Relaxed structures from a DFT study of a vacancy of Si in SiC (P63mc)

They can include metastable forms and reference structures, such as a clean host or a free molecule. Learned potentials proposed many of the starting structures, and made any amorphous part.

A periodic cell (C200Si199, charge -2, net moment 2 μB), relaxed in r2SCAN:
399
Lattice="15.3893 0 0 -7.6947 13.3275 0 0 0 20.1545" pbc="T T T"
Si 6.155 0.001 -0.002
Si 9.233 0.001 -0.001
Si 12.312 0.001 -0.002
Si 7.694 2.667 0
Si 10.772 2.667 0
Si -3.079 5.332 0.001
Si 6.156 5.332 0.001
Si 9.233 5.332 0
Si -4.618 7.997 0
Si -1.54 7.997 0
Si 1.538 7.996 -0.002
Si 4.617 7.997 0
Si 7.694 7.997 0
Si -6.156 10.662 0.001
Si -3.079 10.662 0
Si -0.001 10.662 -0.001
Si 3.078 10.662 -0.001
Si 6.156 10.662 0
C -0.001 0 1.886
C 3.078 0 1.886
C 6.156 0 1.886
C 9.233 0 1.888
C 12.31 0 1.886
C -1.54 2.666 1.886
C 1.538 2.666 1.884
C 4.617 2.666 1.886
C 7.695 2.666 1.888
C 10.771 2.666 1.888
C -3.079 5.332 1.889
C -0.001 5.332 1.886
C 3.078 5.332 1.886
C 6.156 5.332 1.889
C 9.233 5.332 1.89
C -4.617 7.997 1.89
C -1.54 7.998 1.888
C 1.538 7.998 1.886
C 4.617 7.998 1.888
C 7.694 7.997 1.89
C -6.156 10.661 1.889
C -3.078 10.661 1.888
C -0.001 10.662 1.888
C 3.077 10.662 1.888
C 6.155 10.661 1.888
Si 0 1.778 2.518
Si 3.077 1.778 2.518
Si 6.156 1.777 2.519
Si 9.233 1.778 2.521
Si 12.311 1.777 2.519
Si -1.539 4.443 2.52
Si 1.538 4.442 2.518
Si 4.616 4.443 2.52
Si 7.694 4.443 2.522
Si 10.772 4.443 2.522
Si -3.078 7.108 2.522
Si 0 7.109 2.519
Si 3.077 7.109 2.519
Si 6.155 7.108 2.522
Si 9.233 7.108 2.522
Si -4.617 9.774 2.522
Si -1.54 9.774 2.521
Si 1.538 9.774 2.52
Si 4.616 9.774 2.521
Si 7.694 9.774 2.522
Si -6.156 12.44 2.52
Si -3.078 12.439 2.519
Si -0.001 12.44 2.52
Si 3.077 12.44 2.52
Si 6.155 12.439 2.519
C -0.001 1.777 4.407
C 3.077 1.777 4.407
C 6.158 1.776 4.409
C 9.233 1.777 4.415
C 12.308 1.776 4.409
C -1.539 4.443 4.412
C 1.538 4.443 4.407
C 4.616 4.443 4.412
C 7.694 4.443 4.416
C 10.772 4.443 4.416
C -3.078 7.108 4.416
C 0 7.111 4.409
C 3.077 7.111 4.409
C 6.155 7.108 4.416
C 9.233 7.108 4.417
C -4.617 9.774 4.416
C -1.539 9.774 4.415
C 1.538 9.775 4.414
C 4.616 9.774 4.415
C 7.694 9.774 4.416
C -6.156 12.44 4.412
C -3.076 12.438 4.409
C 0 12.439 4.414
C 3.077 12.439 4.414
C 6.153 12.438 4.409
Si 3.08 0.002 5.038
Si 6.155 0.001 5.04
Si 9.233 0 5.041
Si 12.311 0.001 5.04
Si 15.386 0.002 5.038
Si 1.538 2.666 5.041
Si 4.616 2.662 5.038
Si 7.693 2.665 5.042
Si 10.773 2.665 5.042
Si 13.85 2.662 5.038
Si -3.075 5.329 5.044
Si 0.003 5.333 5.038
Si 3.074 5.333 5.038
Si 6.152 5.329 5.044
Si 9.233 5.331 5.043
Si -4.617 7.997 5.043
Si -1.538 7.996 5.042
Si 1.538 7.997 5.04
Si 4.614 7.996 5.042
Si 7.693 7.997 5.043
Si -6.156 10.666 5.044
Si -3.078 10.664 5.042
Si 0 10.662 5.041
Si 3.077 10.662 5.041
Si 6.155 10.664 5.042
C 3.084 0.002 6.911
C 6.157 0 6.927
C 9.233 0 6.928
C 12.309 -0.001 6.926
C 15.382 0.002 6.911
C 1.538 2.666 6.923
C 4.618 2.659 6.911
C 7.693 2.665 6.928
C 10.773 2.665 6.928
C 13.848 2.659 6.911
C -3.075 5.33 6.93
C 0.004 5.337 6.911
C 3.073 5.337 6.911
C 6.152 5.33 6.93
C 9.233 5.331 6.929
C -4.617 7.997 6.929
C -1.539 7.996 6.928
C 1.538 7.999 6.926
C 4.616 7.997 6.928
C 7.694 7.997 6.929
C -6.156 10.666 6.93
C -3.078 10.663 6.928
C 0 10.663 6.928
C 3.077 10.663 6.928
C 6.155 10.663 6.928
Si 1.538 0.891 7.567
Si 4.611 0.892 7.558
Si 7.693 0.889 7.561
Si 10.773 0.889 7.561
Si 13.855 0.892 7.558
Si 6.145 3.549 7.566
Si 12.321 3.549 7.566
Si 0.001 3.553 7.567
Si 3.075 3.553 7.567
Si 9.233 3.552 7.561
Si -1.53 6.214 7.566
Si 1.538 6.214 7.558
Si 4.607 6.214 7.566
Si 7.691 6.218 7.562
Si 10.775 6.218 7.562
Si -3.076 8.887 7.561
Si 0 8.884 7.561
Si 3.076 8.884 7.561
Si 6.153 8.887 7.561
Si 9.233 8.889 7.562
Si -4.618 11.562 7.566
Si -1.54 11.552 7.561
Si 1.538 11.551 7.56
Si 4.617 11.552 7.561
Si 7.694 11.562 7.566
C 1.538 0.717 9.377
C -0.15 3.64 9.377
C 3.227 3.641 9.378
C 4.621 0.886 9.451
C 7.696 0.887 9.455
C 10.77 0.887 9.455
C 13.845 0.886 9.451
C 6.166 3.548 9.458
C 12.3 3.548 9.458
C 9.233 3.553 9.455
C -1.539 6.233 9.458
C 1.538 6.226 9.451
C 4.616 6.233 9.458
C 7.693 6.219 9.456
C 10.773 6.219 9.456
C -3.078 8.886 9.455
C 0 8.888 9.455
C 3.076 8.888 9.455
C 6.154 8.886 9.455
C 9.233 8.887 9.456
C -4.606 11.545 9.458
C 7.683 11.545 9.458
C -1.536 11.55 9.455
C 1.538 11.551 9.455
C 4.613 11.55 9.455
Si 0.009 0.024 10.083
Si 3.068 0.024 10.083
Si 6.151 0.003 10.077
Si 9.233 0.001 10.077
Si 12.315 0.003 10.077
Si -1.514 2.662 10.083
Si 4.591 2.662 10.083
Si 7.694 2.665 10.079
Si 10.772 2.665 10.079
Si -3.069 5.326 10.075
Si 0.016 5.311 10.083
Si 3.061 5.312 10.083
Si 6.146 5.326 10.075
Si 9.233 5.33 10.076
Si -4.617 7.997 10.076
Si -1.539 7.997 10.079
Si 1.538 7.992 10.077
Si 4.615 7.997 10.079
Si 7.693 7.997 10.076
Si -6.156 10.673 10.075
Si -3.078 10.663 10.079
Si -0.001 10.662 10.077
Si 3.077 10.662 10.077
Si 6.154 10.663 10.079
C -0.002 0.003 11.971
C 3.078 0.003 11.971
C 6.155 0 11.968
C 9.233 0 11.968
C 12.311 0 11.968
C -1.537 2.663 11.971
C 4.614 2.663 11.971
C 7.695 2.664 11.969
C 10.771 2.664 11.969
C -3.077 5.33 11.968
C 0.003 5.331 11.971
C 3.074 5.331 11.971
C 6.153 5.33 11.968
C 9.233 5.331 11.967
C -4.617 7.997 11.967
C -1.538 7.999 11.969
C 1.538 7.997 11.968
C 4.615 7.999 11.969
C 7.693 7.997 11.967
C -6.156 10.665 11.968
C -3.076 10.663 11.969
C 0 10.663 11.968
C 3.077 10.663 11.968
C 6.153 10.663 11.969
C 1.539 2.666 12.128
Si 0.045 1.804 12.586
Si 3.032 1.804 12.586
Si 6.144 1.781 12.594
Si 9.233 1.778 12.597
Si 12.323 1.781 12.594
Si -1.527 4.436 12.591
Si 1.538 4.391 12.586
Si 4.604 4.436 12.591
Si 7.69 4.442 12.593
Si 10.776 4.442 12.593
Si -3.076 7.106 12.593
Si 0.002 7.096 12.594
Si 3.075 7.096 12.594
Si 6.152 7.106 12.593
Si 9.233 7.108 12.594
Si -4.618 9.778 12.593
Si -1.54 9.774 12.597
Si 1.538 9.771 12.595
Si 4.617 9.774 12.597
Si 7.695 9.778 12.593
Si -3.088 12.447 12.594
Si -0.003 12.441 12.595
Si 3.08 12.441 12.595
Si 6.164 12.447 12.594
Si -6.156 12.454 12.591
C -0.025 1.763 14.513
C 3.102 1.763 14.513
C 6.16 1.777 14.495
C 9.233 1.777 14.495
C 12.306 1.777 14.495
C -1.537 4.441 14.496
C 4.614 4.441 14.496
C 7.694 4.443 14.493
C 10.772 4.443 14.493
C 1.538 4.471 14.513
C -3.078 7.108 14.493
C -0.002 7.113 14.495
C 3.079 7.113 14.495
C 6.155 7.108 14.493
C 9.233 7.108 14.492
C -4.618 9.774 14.493
C -1.539 9.774 14.495
C 1.538 9.775 14.494
C 4.616 9.774 14.495
C 7.694 9.774 14.493
C -6.156 12.443 14.496
C -3.075 12.436 14.495
C 0 12.439 14.494
C 3.077 12.439 14.494
C 6.152 12.436 14.495
Si -0.005 0.007 15.117
Si 3.082 0.007 15.117
Si 6.153 0.002 15.112
Si 9.233 0 15.113
Si 12.313 0.002 15.112
Si -1.536 2.659 15.117
Si 1.538 2.666 15.069
Si 4.613 2.659 15.117
Si 7.693 2.665 15.112
Si 10.773 2.665 15.112
Si -3.073 5.328 15.112
Si 0.007 5.332 15.117
Si 3.069 5.332 15.117
Si 6.149 5.328 15.112
Si 9.233 5.33 15.112
Si -4.616 7.997 15.112
Si -1.538 7.996 15.112
Si 1.538 7.995 15.112
Si 4.614 7.996 15.112
Si 7.693 7.997 15.112
Si -6.156 10.669 15.112
Si -3.078 10.664 15.112
Si -0.001 10.662 15.113
Si 3.077 10.662 15.113
Si 6.155 10.664 15.112
C 6.155 0 17.006
C 9.233 0 17.005
C 12.311 0 17.006
C 1.538 2.666 16.994
C 4.621 2.669 17.012
C 7.695 2.667 17.006
C 10.772 2.667 17.006
C 13.845 2.669 17.012
C -3.08 5.332 17.006
C -0.005 5.334 17.012
C 3.082 5.334 17.012
C 6.156 5.332 17.006
C 9.233 5.332 17.005
C -4.618 7.997 17.005
C -1.54 7.997 17.006
C 1.538 7.997 17.006
C 4.617 7.997 17.006
C 7.694 7.997 17.005
C -6.156 10.661 17.006
C -3.079 10.662 17.006
C -0.001 10.662 17.005
C 3.077 10.662 17.005
C 6.156 10.662 17.006
C -4.617 13.323 17.012
C 7.694 13.323 17.012
Si 1.538 0.893 17.628
Si 4.614 0.89 17.633
Si 7.693 0.89 17.633
Si 10.773 0.89 17.633
Si 13.852 0.89 17.633
Si 0.003 3.552 17.628
Si 3.073 3.552 17.628
Si 6.154 3.555 17.636
Si 9.233 3.554 17.634
Si 12.312 3.555 17.636
Si -1.54 6.219 17.636
Si 1.538 6.217 17.633
Si 4.616 6.219 17.636
Si 7.694 6.22 17.633
Si 10.772 6.22 17.633
Si -3.078 8.885 17.634
Si -0.001 8.884 17.633
Si 3.078 8.884 17.633
Si 6.155 8.885 17.634
Si 9.233 8.886 17.633
Si -4.619 11.551 17.636
Si -1.541 11.551 17.633
Si 1.538 11.551 17.634
Si 4.617 11.551 17.633
Si 7.695 11.552 17.636
C 1.538 0.889 19.53
C 4.617 0.889 19.532
C 7.694 0.889 19.531
C 10.772 0.889 19.531
C 13.849 0.889 19.532
C 0 3.554 19.53
C 3.077 3.554 19.53
C 6.157 3.556 19.533
C 9.233 3.555 19.531
C 12.309 3.556 19.533
C -1.542 6.221 19.533
C 1.538 6.221 19.532
C 4.618 6.221 19.533
C 7.695 6.22 19.531
C 10.771 6.22 19.531
C -3.079 8.885 19.531
C -0.001 8.885 19.531
C 3.078 8.885 19.531
C 6.156 8.885 19.531
C 9.233 8.885 19.531
C -4.618 11.549 19.533
C 7.694 11.549 19.533
C -1.54 11.55 19.531
C 1.538 11.551 19.531
C 4.617 11.55 19.531
Si 0.001 0.001 20.152
Si 3.076 0.001 20.152
Si -1.539 2.667 20.152
Si 1.538 2.666 20.151
Si 4.615 2.667 20.152
Si -0.001 5.33 20.152
Si 3.078 5.33 20.152
